Relaxed structures: P21/c Mg3P2O8(011) on P63/mmc WSe2(0001)

2 cells of Mg3P2O8(011) on 12 of WSe2(0001), with [100] along [1-210]; the film is strained by +4.0% and −3.2% in the plane and +0.3% along its normal. The learned potential PET-MAD placed the film on the substrate, for up to three pairs of terminations. DFT then relaxed up to 6 Å on each side of the interface, with the rest of the substrate held and the rest of the film rigid, and the same atoms of each slab alone.

The interface (48 Mg, 128 O, 32 P, 96 Se and 48 W atoms), relaxed in r2SCAN+rVV10:
352
Lattice="-4.949 -8.5719 0 9.8979 -5.7146 0 0 0 64" pbc="T T F"
Se 1.656 -10.484 7.685
Se 4.955 -10.484 7.685
Se -3.293 -7.626 7.685
Se 0.006 -7.626 7.685
Se 3.306 -7.626 7.685
Se 6.605 -7.626 7.685
Se -1.643 -4.769 7.685
Se 1.656 -4.769 7.685
Se 4.955 -4.769 7.685
Se 8.255 -4.769 7.685
Se 0.006 -1.912 7.685
Se 3.306 -1.912 7.685
W 4.953 -12.388 9.348
W 0.004 -9.531 9.348
W 3.303 -9.531 9.348
W 6.602 -9.531 9.348
W -1.646 -6.674 9.348
W 1.653 -6.674 9.348
W 4.953 -6.674 9.348
W 8.252 -6.674 9.348
W 0.004 -3.817 9.348
W 3.303 -3.817 9.348
W 6.602 -3.817 9.348
W 1.653 -0.959 9.348
Se 1.653 -10.484 11.009
Se 4.953 -10.484 11.009
Se -3.296 -7.627 11.009
Se 0.004 -7.627 11.009
Se 3.303 -7.627 11.009
Se 6.603 -7.627 11.009
Se -1.646 -4.769 11.009
Se 1.653 -4.769 11.009
Se 4.953 -4.769 11.009
Se 8.252 -4.769 11.009
Se 0.004 -1.912 11.009
Se 3.303 -1.912 11.009
Se 4.949 -12.382 14.325
Se 0 -9.524 14.325
Se 3.299 -9.524 14.325
Se 6.599 -9.524 14.325
Se -1.65 -6.667 14.325
Se 1.65 -6.667 14.325
Se 4.949 -6.667 14.325
Se 8.248 -6.667 14.325
Se 0 -3.81 14.325
Se 3.299 -3.81 14.325
Se 6.599 -3.81 14.325
Se 1.65 -0.952 14.325
W 1.65 -10.477 15.991
W 4.949 -10.477 15.991
W -3.299 -7.619 15.991
W 0 -7.619 15.991
W 3.299 -7.619 15.991
W 6.599 -7.619 15.991
W -1.65 -4.762 15.991
W 1.65 -4.762 15.991
W 4.949 -4.762 15.991
W 8.248 -4.762 15.991
W 0 -1.905 15.991
W 3.299 -1.905 15.991
Se 4.949 -12.382 17.657
Se 0 -9.524 17.657
Se 3.299 -9.524 17.657
Se 6.599 -9.524 17.657
Se -1.65 -6.667 17.657
Se 1.65 -6.667 17.657
Se 4.949 -6.667 17.657
Se 8.248 -6.667 17.657
Se 0 -3.81 17.657
Se 3.299 -3.81 17.657
Se 6.599 -3.81 17.657
Se 1.65 -0.952 17.657
Se 1.65 -10.477 20.866
Se 4.949 -10.477 20.866
Se -3.299 -7.619 20.866
Se 0 -7.619 20.866
Se 3.299 -7.619 20.866
Se 6.599 -7.619 20.866
Se -1.65 -4.762 20.866
Se 1.65 -4.762 20.866
Se 4.949 -4.762 20.866
Se 8.248 -4.762 20.866
Se 0 -1.905 20.866
Se 3.299 -1.905 20.866
W 4.949 -12.382 22.532
W 0 -9.524 22.532
W 3.299 -9.524 22.532
W 6.599 -9.524 22.532
W -1.65 -6.667 22.532
W 1.65 -6.667 22.532
W 4.949 -6.667 22.532
W 8.248 -6.667 22.532
W 0 -3.81 22.532
W 3.299 -3.81 22.532
W 6.599 -3.81 22.532
W 1.65 -0.952 22.532
Se 1.65 -10.477 24.199
Se 4.949 -10.477 24.199
Se -3.299 -7.619 24.199
Se 0 -7.619 24.199
Se 3.299 -7.619 24.199
Se 6.599 -7.619 24.199
Se -1.65 -4.762 24.199
Se 1.65 -4.762 24.199
Se 4.949 -4.762 24.199
Se 8.248 -4.762 24.199
Se 0 -1.905 24.199
Se 3.299 -1.905 24.199
Se 3.287 -11.43 27.512
Se 6.588 -11.436 27.527
Se -1.666 -8.574 27.538
Se 1.629 -8.569 27.526
Se 4.94 -8.569 27.539
Se 8.241 -8.58 27.516
Se -0.01 -5.729 27.529
Se 3.291 -5.723 27.543
Se 6.581 -5.73 27.526
Se 9.888 -5.719 27.528
Se 1.645 -2.858 27.527
Se 4.922 -2.855 27.52
W 4.933 -12.383 29.191
W -0.014 -9.528 29.195
W 3.275 -9.525 29.181
W 6.597 -9.534 29.19
W -1.664 -6.669 29.2
W 1.636 -6.673 29.203
W 4.941 -6.667 29.212
W 8.239 -6.677 29.188
W -0.003 -3.819 29.179
W 3.286 -3.812 29.198
W 6.575 -3.811 29.166
W 1.635 -0.958 29.199
Se 3.259 -11.428 30.818
Se -1.637 -2.875 30.834
Se 6.581 -11.433 30.86
Se -1.663 -8.577 30.865
Se 1.635 -8.579 30.864
Se 4.934 -8.595 30.858
Se -0.015 -5.713 30.865
Se 3.286 -5.716 30.871
Se 6.603 -5.7 30.856
Se 9.88 -5.717 30.86
Se 1.633 -2.864 30.863
Se 4.94 -2.864 30.857
O 4.564 -12.118 33.185
O 6.959 -7.734 33.209
Mg 3.152 -13.155 34.026
Mg 5.567 -8.863 33.964
O -3.101 -7.177 34.109
O -0.713 -2.916 34.078
P 5.532 -12.085 34.372
P 7.953 -7.783 34.38
O 5.952 -10.632 34.689
O 8.435 -6.357 34.725
O 3.918 -8.32 34.766
O 6.43 -4.014 34.76
Mg -2.082 -8.299 35.181
Mg 0.356 -3.992 35.169
O 4.679 -12.649 35.546
O 7.109 -8.351 35.551
O -1.172 -10.063 35.909
O -0.363 -7.658 35.886
O 1.3 -5.766 35.9
O -1.074 -5.202 35.916
O 2.094 -3.371 35.876
O 1.408 -0.913 35.917
P 3.848 -8.251 36.281
P 6.331 -3.959 36.275
P -0.066 -6.247 36.418
P 2.405 -1.969 36.42
Mg 6.789 -10.08 36.48
Mg 9.288 -5.801 36.493
Mg 0.631 -9.381 36.573
Mg 3.102 -5.099 36.565
O 1.731 -11.107 36.766
O 2.447 -8.606 36.834
O 4.211 -6.825 36.757
O 4.925 -4.326 36.807
O 4.786 -9.293 36.971
O 7.267 -4.998 36.971
O -3.254 -6.11 37.552
O -0.776 -1.83 37.552
Mg 3.292 -10.388 37.749
Mg 5.77 -6.103 37.741
O -0.115 -6.29 37.961
O 2.356 -2.017 37.962
O -4.561 -8.143 38.279
O -2.094 -3.854 38.275
O 0.228 -9.362 38.528
O 2.706 -5.076 38.525
P 5.72 -12.421 38.631
P 8.194 -8.136 38.63
O 4.418 -11.618 38.816
O 6.897 -7.326 38.815
Mg -1.766 -5.644 38.984
Mg 0.709 -1.363 38.988
Mg -1.267 -10.39 39.407
Mg 1.207 -6.104 39.407
O 2.447 -10.071 39.594
O 4.922 -5.785 39.594
P 1.128 -9.303 39.791
P 3.602 -5.017 39.791
O -3.31 -6.63 39.913
O -0.836 -2.344 39.913
O 1.499 -7.873 40.171
O 3.974 -3.587 40.171
O -2.874 -9.747 40.405
O -0.4 -5.461 40.405
Mg 3.497 -11.379 40.596
Mg 5.971 -7.093 40.596
O 0.229 -9.924 40.868
O 2.704 -5.638 40.868
O 1.946 -12.395 41.421
O 4.421 -8.109 41.421
O 4.295 -13.093 41.519
O 6.769 -8.807 41.519
O 4.987 -10.586 41.581
O 7.461 -6.3 41.581
P -2.941 -9.69 41.939
P -0.466 -5.404 41.939
P 5.365 -9.178 42.019
Mg 2.446 -7.29 41.98
Mg -3.738 -6.579 41.98
P 7.84 -4.892 42.019
Mg 4.921 -3.004 41.98
Mg -1.263 -2.293 41.98
O -2.562 -8.284 42.383
O -1.87 -5.777 42.439
O -0.088 -3.998 42.383
O 0.605 -1.491 42.439
O 0.479 -6.476 42.535
O 2.953 -2.19 42.535
O 2.195 -8.942 43.092
O 4.67 -4.657 43.092
Mg -1.074 -7.489 43.365
Mg 1.401 -3.203 43.365
O 5.3 -9.119 43.553
O 7.775 -4.833 43.553
O 0.923 -10.993 43.788
O 3.397 -6.707 43.788
O 5.737 -12.241 44.046
O 8.211 -7.955 44.046
P 1.297 -9.564 44.169
P 3.772 -5.278 44.169
O -0.021 -8.795 44.368
O 2.454 -4.509 44.368
Mg 3.691 -8.476 44.551
Mg 6.165 -4.19 44.551
Mg 4.211 -13.236 44.943
Mg 6.685 -8.95 44.943
O -1.972 -7.202 45.13
O 0.502 -2.916 45.13
P -3.292 -6.435 45.327
P -0.818 -2.149 45.327
O 2.168 -9.476 45.449
O 4.642 -5.19 45.449
O 6.977 -10.719 45.707
O 9.452 -6.433 45.707
O 2.604 -12.593 45.941
O 5.078 -8.307 45.941
Mg -0.923 -8.511 46.132
Mg 1.551 -4.225 46.132
O 5.707 -12.77 46.405
O 8.182 -8.484 46.405
O -2.474 -9.527 46.957
O 0.001 -5.241 46.957
O -0.125 -10.225 47.056
O 0.567 -7.718 47.117
O 2.349 -5.939 47.056
O 3.041 -3.432 47.117
P 2.537 -12.537 47.475
Mg 1.74 -9.425 47.516
Mg -4.448 -8.707 47.517
P 5.012 -8.251 47.475
Mg 4.215 -5.139 47.516
Mg -1.974 -4.421 47.517
P 0.946 -6.31 47.556
P 3.42 -2.024 47.556
O 2.915 -11.13 47.919
O 5.39 -6.844 47.919
O 3.608 -8.623 47.976
O 6.083 -4.337 47.976
O 5.957 -9.322 48.071
O 8.431 -5.036 48.071
O -2.224 -6.074 48.629
O 0.25 -1.788 48.629
Mg 4.404 -10.335 48.902
Mg 6.878 -6.049 48.902
O 0.881 -6.25 49.089
O 3.355 -1.964 49.089
O -3.497 -8.125 49.324
O -1.023 -3.839 49.324
O 1.317 -9.373 49.582
O 3.791 -5.087 49.582
P -3.123 -6.696 49.705
P -0.648 -2.41 49.705
O 5.457 -11.641 49.904
O 7.931 -7.355 49.904
Mg -0.729 -5.607 50.088
Mg 1.745 -1.321 50.088
Mg -0.224 -10.351 50.508
Mg 2.251 -6.066 50.508
O 3.488 -10.092 50.681
O 5.963 -5.806 50.681
P 2.188 -9.286 50.864
P 4.663 -5 50.864
O -2.224 -6.639 50.966
O 0.251 -2.353 50.966
O 2.578 -7.852 51.218
O 5.052 -3.566 51.218
O -1.875 -9.692 51.518
O 0.6 -5.406 51.518
Mg 4.6 -11.335 51.749
Mg 7.075 -7.049 51.749
O 1.266 -9.879 51.945
O 3.74 -5.593 51.945
O 3.097 -12.417 52.532
O 5.571 -8.131 52.532
O 5.437 -13.1 52.699
O 6.157 -10.6 52.729
O 7.911 -8.814 52.699
O 8.631 -6.314 52.729
Mg -2.636 -6.61 52.919
Mg -0.162 -2.324 52.919
Mg 1.092 -11.594 53.043
Mg 3.566 -7.308 53.043
P -1.932 -9.742 53.059
P 0.542 -5.456 53.059
P 4.027 -13.462 53.227
P 6.501 -9.176 53.227
O -0.926 -10.79 53.559
O -1.634 -8.336 53.597
O 1.548 -6.504 53.559
O -0.823 -5.945 53.569
O 0.84 -4.051 53.597
O 1.651 -1.659 53.569
O 3.227 -9.003 54.031
O 5.702 -4.717 54.031
Mg 0.108 -7.723 54.273
Mg 2.582 -3.438 54.273
O 3.916 -13.412 54.738
O 6.391 -9.126 54.738
O 1.96 -11.03 54.83
O 4.434 -6.744 54.83
P 2.372 -9.587 55.207
P 4.846 -5.301 55.207
O 1.096 -8.784 55.432
O 3.571 -4.498 55.432
Mg 4.718 -8.546 55.473
Mg 7.193 -4.261 55.473
O 3.336 -9.565 56.396
O 5.81 -5.279 56.396

The strained slab of P21/c Mg3P2O8(011) alone (48 Mg, 128 O and 32 P atoms), relaxed in r2SCAN+rVV10:
208
Lattice="-4.949 -8.5719 0 9.8979 -5.7146 0 0 0 38.4" pbc="T T F"
O 4.556 -12.141 7.549
O 7.03 -7.855 7.549
Mg 3.167 -13.162 8.462
Mg 5.641 -8.876 8.461
O -3.111 -7.208 8.519
O -0.636 -2.922 8.519
P 5.513 -12.118 8.742
P 7.988 -7.832 8.742
O 5.929 -10.676 9.115
O 8.403 -6.39 9.115
O 3.968 -8.305 9.207
O 6.442 -4.019 9.207
Mg -2.116 -8.28 9.662
Mg 0.359 -3.994 9.662
O 4.655 -12.696 9.918
O 7.13 -8.41 9.918
O -0.372 -7.663 10.342
O 2.102 -3.377 10.342
O -1.182 -10.057 10.376
O 1.292 -5.771 10.376
O -1.081 -5.213 10.377
O 1.393 -0.927 10.378
P 3.865 -8.255 10.718
P 6.339 -3.969 10.718
Mg 6.796 -10.115 10.902
P -0.075 -6.258 10.882
Mg 9.27 -5.829 10.902
P 2.4 -1.972 10.882
Mg 0.63 -9.391 11.023
Mg 3.105 -5.105 11.023
O 1.735 -11.119 11.219
O 2.458 -8.622 11.249
O 4.209 -6.833 11.219
O 4.932 -4.336 11.248
O 4.798 -9.303 11.406
O 7.272 -5.017 11.406
O -3.265 -6.126 11.998
O -0.79 -1.84 11.998
Mg 3.292 -10.383 12.196
Mg 5.767 -6.097 12.196
O -0.132 -6.304 12.423
O 2.343 -2.018 12.423
O -4.584 -8.147 12.726
O -2.109 -3.861 12.726
O 0.221 -9.364 12.977
O 2.695 -5.078 12.977
P 5.707 -12.429 13.081
P 8.181 -8.143 13.081
O 4.409 -11.619 13.265
O 6.883 -7.333 13.265
Mg -1.781 -5.647 13.439
Mg 0.694 -1.362 13.439
Mg -1.278 -10.393 13.858
Mg 1.196 -6.107 13.858
O 2.437 -10.073 14.045
O 4.911 -5.787 14.045
P 1.117 -9.306 14.242
P 3.591 -5.019 14.242
O -3.321 -6.632 14.364
O -0.847 -2.346 14.364
O 1.488 -7.875 14.622
O 3.963 -3.589 14.622
O -2.885 -9.75 14.856
O -0.411 -5.464 14.856
Mg 3.486 -11.382 15.047
Mg 5.96 -7.096 15.047
O 0.218 -9.926 15.32
O 2.693 -5.64 15.32
O 1.935 -12.398 15.872
O 4.41 -8.112 15.872
O 4.284 -13.095 15.97
O 4.976 -10.589 16.032
O 6.758 -8.809 15.97
O 7.45 -6.303 16.032
P -2.952 -9.693 16.39
Mg 2.435 -7.292 16.431
Mg -3.749 -6.581 16.431
P -0.477 -5.407 16.39
Mg 4.91 -3.006 16.431
Mg -1.274 -2.295 16.431
P 5.354 -9.181 16.471
P 7.829 -4.895 16.471
O -2.574 -8.286 16.834
O -0.099 -4 16.834
O -1.881 -5.779 16.89
O 0.594 -1.494 16.89
O 0.468 -6.478 16.986
O 2.942 -2.192 16.986
O 2.184 -8.945 17.544
O 4.659 -4.659 17.544
Mg -1.085 -7.491 17.817
Mg 1.389 -3.205 17.817
O 5.29 -9.121 18.004
O 7.764 -4.835 18.004
O 0.912 -10.995 18.239
O 3.386 -6.71 18.239
O 5.726 -12.243 18.497
O 8.2 -7.957 18.497
P 1.286 -9.567 18.62
P 3.761 -5.281 18.62
O -0.032 -8.798 18.819
O 2.442 -4.512 18.819
Mg 3.68 -8.478 19.003
Mg 6.154 -4.192 19.003
Mg 4.2 -13.239 19.394
Mg 6.674 -8.953 19.394
O -1.983 -7.205 19.581
O 0.491 -2.919 19.581
P -3.303 -6.437 19.778
P -0.829 -2.151 19.778
O 2.157 -9.478 19.9
O 4.631 -5.192 19.9
O 6.966 -10.721 20.158
O 9.441 -6.435 20.158
O 2.593 -12.596 20.393
O 5.067 -8.31 20.393
Mg -0.934 -8.513 20.584
Mg 1.54 -4.227 20.584
O 5.696 -12.772 20.856
O 8.171 -8.486 20.856
O -2.485 -9.529 21.408
O -0.01 -5.243 21.408
O -0.136 -10.227 21.507
O 2.338 -5.941 21.507
O 0.556 -7.72 21.568
O 3.03 -3.434 21.568
P 2.526 -12.539 21.926
P 5.001 -8.253 21.926
Mg 1.729 -9.427 21.967
Mg -4.459 -8.709 21.968
P 0.935 -6.312 22.007
Mg 4.204 -5.141 21.967
Mg -1.984 -4.423 21.968
P 3.409 -2.026 22.007
O 2.904 -11.132 22.37
O 3.597 -8.626 22.427
O 5.379 -6.846 22.37
O 6.072 -4.34 22.427
O 5.946 -9.324 22.522
O 8.42 -5.038 22.522
O -2.235 -6.076 23.08
O 0.239 -1.79 23.08
Mg 4.393 -10.338 23.353
Mg 6.867 -6.052 23.353
O 0.87 -6.252 23.54
O 3.344 -1.967 23.54
O -3.508 -8.127 23.775
O -1.034 -3.841 23.775
O 1.306 -9.375 24.033
O 3.78 -5.089 24.033
P -3.134 -6.698 24.156
P -0.659 -2.412 24.156
O 5.446 -11.644 24.356
O 7.92 -7.358 24.356
Mg -0.74 -5.61 24.539
Mg 1.734 -1.324 24.539
Mg -0.235 -10.354 24.959
Mg 2.24 -6.068 24.959
O 3.477 -10.094 25.132
O 5.952 -5.808 25.132
P 2.177 -9.288 25.315
P 4.652 -5.002 25.315
O -2.235 -6.641 25.417
O 0.24 -2.355 25.417
O 2.567 -7.855 25.669
O 5.041 -3.569 25.669
O -1.886 -9.694 25.969
O 0.589 -5.408 25.969
Mg 4.589 -11.337 26.2
Mg 7.064 -7.051 26.2
O 1.255 -9.881 26.396
O 3.729 -5.595 26.396
O 3.086 -12.419 26.984
O 5.56 -8.133 26.984
O 5.426 -13.102 27.15
O 7.9 -8.816 27.15
O 6.146 -10.603 27.18
O 8.62 -6.317 27.18
Mg -2.647 -6.612 27.37
Mg -0.173 -2.326 27.37
Mg 1.081 -11.596 27.494
P -1.943 -9.744 27.511
Mg 3.555 -7.31 27.494
P 0.531 -5.458 27.511
P 4.016 -13.464 27.678
P 6.49 -9.178 27.678
O -0.937 -10.792 28.01
O -1.645 -8.339 28.049
O 1.537 -6.506 28.01
O -0.834 -5.947 28.02
O 0.829 -4.053 28.049
O 1.64 -1.661 28.02
O 3.216 -9.005 28.482
O 5.691 -4.719 28.482
Mg 0.097 -7.726 28.724
Mg 2.571 -3.44 28.724
O 3.905 -13.414 29.189
O 6.38 -9.128 29.189
O 1.949 -11.032 29.281
O 4.423 -6.747 29.281
P 2.361 -9.589 29.658
P 4.835 -5.303 29.658
O 1.085 -8.787 29.883
Mg 4.707 -8.549 29.925
O 3.56 -4.5 29.883
Mg 7.182 -4.263 29.925
O 3.325 -9.567 30.847
O 5.799 -5.281 30.847
